Relaxed surfaces of ZrSnHf6O16 (P-42m)

Miller indices refer to the conventional cell with roughly a = 5.6 Å, c = 10.6 Å. A slab's termination, or an adsorbate's site, needn't be the most stable one. Unless it was free, the lattice is the bulk crystal's, which may come from another functional.

A (111) slab (18 Hf, 48 O, 3 Sn and 3 Zr atoms), relaxed in r2SCAN with the first 24 atoms held:
72
Lattice="7.979 0 0 3.9895 11.3011 0 0 0 24.9182" pbc="T T F"
O 1.999 2.605 11.244
O 5.98 2.605 11.244
O 7.979 8.26 11.233
O 3.99 8.252 11.256
Hf 1.995 4.601 11.997
Hf 5.984 4.601 11.997
Hf 3.99 10.255 11.999
Hf 7.979 10.256 11.998
O 3.99 5.095 12.184
O 7.979 5.076 12.177
O 5.984 10.733 12.179
O 9.974 10.733 12.179
O 3.99 0.951 12.747
O 7.979 0.948 12.756
O 5.972 6.6 12.752
O 9.986 6.6 12.752
Hf 1.995 1.425 12.931
Hf 5.984 1.425 12.931
Sn 3.99 7.076 12.931
Zr 7.979 7.076 12.931
O 1.995 3.418 13.683
O 5.984 3.418 13.683
O 3.99 9.057 13.678
O 7.979 9.075 13.686
O 1.989 4.06 7.559
O 5.99 4.06 7.559
O 3.99 9.736 7.561
O 7.979 9.683 7.578
O 1.994 0.824 8.17
O 5.985 0.824 8.17
O 3.99 6.463 8.189
O 7.979 6.45 8.205
Hf 3.99 0.2 8.315
Hf 7.979 0.231 8.331
Hf 5.979 5.855 8.323
Hf 9.979 5.855 8.323
O 3.99 2.269 9.044
O 7.979 2.279 9.056
Hf 2 2.797 9.108
Hf 5.979 2.797 9.108
O 5.996 7.924 9.051
O 9.962 7.924 9.051
Sn 7.979 8.418 9.133
Zr 3.99 8.464 9.107
O 2.006 4.852 9.975
O 5.973 4.852 9.975
O 3.99 10.521 9.985
O 7.979 10.562 10.001
O 3.99 6.816 14.941
O 7.979 6.836 14.94
O 2.001 1.152 14.955
O 5.978 1.152 14.955
Hf 2.016 3.193 15.819
Hf 5.963 3.193 15.819
Hf 7.979 8.827 15.815
Hf 3.99 8.877 15.8
O 3.99 3.714 15.902
O 7.979 3.782 15.911
O 5.987 9.387 15.882
O 9.971 9.387 15.882
Hf 2.003 0.133 16.606
Hf 5.976 0.133 16.606
Sn 7.979 5.735 16.595
Zr 3.99 5.82 16.621
O 1.993 5.168 16.749
O 5.986 5.168 16.749
O 3.99 10.846 16.735
O 7.979 10.832 16.773
O 1.994 1.937 17.365
O 5.985 1.937 17.365
O 7.979 7.545 17.368
O 3.99 7.619 17.356

A (110) slab (18 Hf, 48 O, 3 Sn and 3 Zr atoms), relaxed in r2SCAN with the first 24 atoms held:
72
Lattice="7.979 0 0 0 10.5734 0 0 0 24.9862" pbc="T T F"
Sn 0 0 11.49
Zr 3.99 0 11.49
O 0 2.117 11.49
O 3.99 2.137 11.49
O 1.99 5.795 11.49
O 5.989 5.795 11.49
Hf 1.994 7.928 11.49
Hf 5.985 7.928 11.49
O 3.99 8.436 11.49
O 0 8.456 11.49
O 1.982 10.065 11.49
O 5.997 10.065 11.49
O 0 0.509 13.472
O 3.99 0.509 13.497
Hf 0 2.646 13.484
Hf 3.99 2.646 13.485
O 1.995 3.157 13.484
O 5.984 3.157 13.484
O 0 4.778 13.48
O 3.99 4.778 13.489
Hf 1.995 5.287 13.484
Hf 5.984 5.287 13.484
O 1.995 7.417 13.484
O 5.984 7.417 13.484
O 1.998 10.093 7.229
O 5.981 10.093 7.229
O 0 8.367 7.309
O 3.99 8.446 7.35
O 0 2.011 7.523
O 3.99 1.954 7.492
O 2.02 5.936 7.504
O 5.959 5.936 7.504
Zr 0 0.094 7.571
Hf 1.973 7.856 7.601
Hf 6.006 7.856 7.601
Sn 3.99 10.565 7.553
Hf 3.99 2.609 9.397
Hf 0 2.654 9.437
O 1.996 3.159 9.45
O 5.983 3.159 9.45
O 3.99 4.763 9.443
Hf 2.004 5.271 9.419
Hf 5.975 5.271 9.419
O 0 0.407 9.505
O 3.99 0.41 9.509
O 0 4.771 9.453
O 1.979 7.517 9.5
O 6 7.517 9.5
O 0 2.249 15.473
O 3.99 2.292 15.47
O 1.991 5.681 15.477
O 5.988 5.681 15.477
O 0 8.436 15.54
O 3.99 8.424 15.51
O 2.005 10.043 15.498
O 5.974 10.043 15.498
Sn 3.99 10.531 15.521
Hf 1.991 7.912 15.567
Hf 5.988 7.912 15.567
Zr 0 10.571 15.562
O 3.99 0.604 17.427
Hf 3.99 2.544 17.386
Hf 0 2.583 17.386
Hf 2 5.331 17.387
Hf 5.979 5.331 17.387
O 0 0.655 17.47
O 1.999 7.258 17.471
O 5.98 7.258 17.471
O 1.996 3.081 17.709
O 5.983 3.081 17.709
O 0 4.819 17.683
O 3.99 4.811 17.676

A (101) slab (18 Hf, 48 O, 3 Sn and 3 Zr atoms), relaxed in r2SCAN with the first 32 atoms held:
72
Lattice="5.642 0 0 0 11.9846 0 0 0 29.465" pbc="T T F"
O 0 2.559 12
O 4.223 5.555 12.01
O 0 8.558 12.003
O 4.228 11.554 11.999
O 1.414 0.466 12.478
O 2.821 3.477 12.489
O 1.419 6.453 12.488
O 2.821 9.457 12.483
Hf 1.411 2.346 13.484
Sn 2.821 5.344 13.486
Hf 1.411 8.342 13.487
Hf 2.821 11.337 13.486
O 2.821 1.231 14.488
O 1.419 4.236 14.483
O 2.821 7.212 14.482
O 1.414 10.222 14.494
O 0 2.131 14.968
O 4.223 5.133 14.962
O 0 8.129 14.972
O 4.228 11.12 14.972
Hf 4.231 1.018 15.974
Zr 0 4.016 15.975
Hf 4.231 7.015 15.975
Hf 0 10.009 15.975
O 4.223 2.899 16.987
O 0 5.902 16.981
O 4.228 8.897 16.977
O 0 11.888 16.977
O 2.821 0.82 17.467
O 1.419 3.797 17.466
O 2.821 6.801 17.461
O 1.414 9.795 17.455
O 2.723 0.281 7.545
O 1.538 3.278 7.53
O 1.668 9.264 7.493
O 2.799 6.227 7.586
Hf 2.663 1.975 8.536
Hf 1.579 4.961 8.547
Sn 2.696 7.956 8.54
Hf 1.592 10.965 8.536
O 1.406 0.99 9.62
O 2.813 3.965 9.644
O 1.358 6.953 9.593
O 2.804 10.031 9.693
O 4.265 1.854 9.896
O 5.612 4.828 9.912
O 4.228 7.89 9.87
O 5.607 10.855 9.876
Hf 5.604 0.707 10.991
Hf 4.274 3.694 10.998
Zr 5.612 6.69 10.999
Hf 4.276 9.717 11.008
Sn 2.771 2.666 18.463
Hf 1.452 5.667 18.461
Hf 2.778 8.657 18.461
Hf 1.453 11.653 18.46
O 2.794 4.496 19.541
O 1.431 1.519 19.552
O 1.444 7.5 19.565
O 2.802 10.495 19.553
O 4.192 2.374 19.84
O 0.02 5.369 19.843
O 4.229 8.358 19.822
O 0.033 11.35 19.846
Zr 5.466 1.402 20.939
Hf 4.381 4.403 20.911
Hf 5.475 7.387 20.921
Hf 4.402 10.376 20.912
O 4.325 0.069 21.919
O 5.509 3.108 21.921
O 4.303 6.096 21.897
O 5.53 9.071 21.919

A (110) slab (36 Hf, 96 O, 6 Sn and 6 Zr atoms), relaxed in r2SCAN:
144
Lattice="7.979 0 0 0 21.1469 0 0 0 26.9935" pbc="T T F"
O 1.986 3.128 7.238
O 5.993 3.128 7.238
O 3.99 4.855 7.273
O 0 0.7 7.447
O 0 4.85 7.353
O 1.998 7.254 7.5
O 5.981 7.254 7.5
O 3.99 0.686 7.572
Hf 0 2.638 7.591
Hf 3.99 2.648 7.605
Hf 2.004 5.322 7.637
Hf 5.975 5.322 7.637
Zr 0 0.008 9.32
O 3.99 18.925 9.293
O 0 18.96 9.275
Hf 1.974 7.894 9.387
Hf 6.005 7.894 9.387
O 1.998 10.046 9.354
O 5.981 10.046 9.354
O 1.997 20.614 9.441
O 5.982 20.614 9.441
Sn 3.99 21.028 9.363
O 0 2.293 9.497
O 3.99 2.658 9.49
O 2.021 5.671 9.547
O 5.958 5.671 9.547
O 0 8.381 9.478
O 3.99 8.452 9.515
O 1.986 16.496 9.515
O 5.993 16.496 9.515
O 0 12.524 9.595
O 3.99 12.456 9.579
Hf 1.972 18.428 9.636
Hf 6.007 18.428 9.636
Sn 3.99 10.506 9.716
Zr 0 10.597 9.717
O 3.99 0.607 11.268
O 0 0.551 11.375
Hf 3.99 13.164 11.447
O 3.99 15.321 11.445
Hf 2 15.836 11.396
Hf 5.979 15.836 11.396
Hf 0 2.67 11.537
Hf 3.99 2.723 11.508
O 1.99 7.412 11.452
O 5.989 7.412 11.452
Hf 0 13.203 11.467
O 1.998 13.717 11.497
O 5.981 13.717 11.497
O 0 15.321 11.467
O 1.986 18.097 11.536
O 5.993 18.097 11.536
O 1.985 3.186 11.57
O 5.994 3.186 11.57
O 0 4.809 11.572
O 3.99 4.835 11.633
Hf 1.991 5.302 11.604
Hf 5.988 5.302 11.604
O 0 10.942 11.635
O 3.99 10.955 11.662
Zr 3.99 0.021 13.326
O 1.986 20.649 13.33
O 5.993 20.649 13.33
Sn 0 21.134 13.336
Hf 1.998 7.949 13.432
Hf 5.981 7.949 13.432
O 1.978 16.419 13.432
O 6.001 16.419 13.432
O 0 2.071 13.493
O 3.99 2.108 13.478
O 3.99 8.446 13.473
O 0 8.466 13.459
O 0 12.644 13.5
O 3.99 12.681 13.516
O 0 19.039 13.535
O 3.99 19.02 13.521
O 1.978 5.846 13.562
O 6.001 5.846 13.562
Hf 1.998 18.522 13.562
Hf 5.981 18.522 13.562
O 1.986 10.075 13.663
O 5.993 10.075 13.663
Sn 0 10.561 13.657
Zr 3.99 10.594 13.667
O 3.99 0.381 15.332
O 0 0.368 15.358
O 1.985 13.759 15.424
O 5.994 13.759 15.424
O 0 15.382 15.422
O 3.99 15.408 15.361
Hf 1.991 15.876 15.39
Hf 5.988 15.876 15.39
Hf 0 2.63 15.526
Hf 3.99 2.591 15.546
O 1.998 3.144 15.497
O 5.981 3.144 15.497
O 0 4.748 15.526
O 3.99 4.747 15.548
O 1.986 7.523 15.458
O 5.993 7.523 15.458
Hf 0 13.243 15.456
Hf 3.99 13.296 15.485
O 1.99 17.986 15.542
O 5.989 17.986 15.542
Hf 2 5.263 15.598
Hf 5.979 5.263 15.598
O 0 11.124 15.619
O 3.99 11.18 15.726
Zr 0 0.024 17.277
Sn 3.99 21.08 17.277
O 3.99 1.882 17.415
O 0 1.95 17.398
Hf 1.972 7.855 17.357
Hf 6.007 7.855 17.357
O 2.021 16.244 17.446
O 5.958 16.244 17.446
O 1.986 5.923 17.479
O 5.993 5.923 17.479
O 0 12.867 17.496
O 3.99 13.232 17.503
O 0 18.954 17.516
O 3.99 19.026 17.478
O 1.997 10.04 17.552
O 5.982 10.04 17.552
Sn 3.99 10.454 17.631
Hf 1.974 18.468 17.607
Hf 6.005 18.468 17.607
O 1.998 20.62 17.64
O 5.981 20.62 17.64
O 0 8.386 17.718
O 3.99 8.352 17.7
Zr 0 10.582 17.674
O 3.99 11.26 19.422
Hf 0 13.212 19.402
Hf 3.99 13.221 19.389
Hf 2.004 15.895 19.356
Hf 5.975 15.895 19.356
O 0 11.273 19.546
O 1.998 17.828 19.493
O 5.981 17.828 19.493
O 0 15.423 19.64
O 3.99 15.428 19.72
O 1.986 13.701 19.755
O 5.993 13.701 19.755
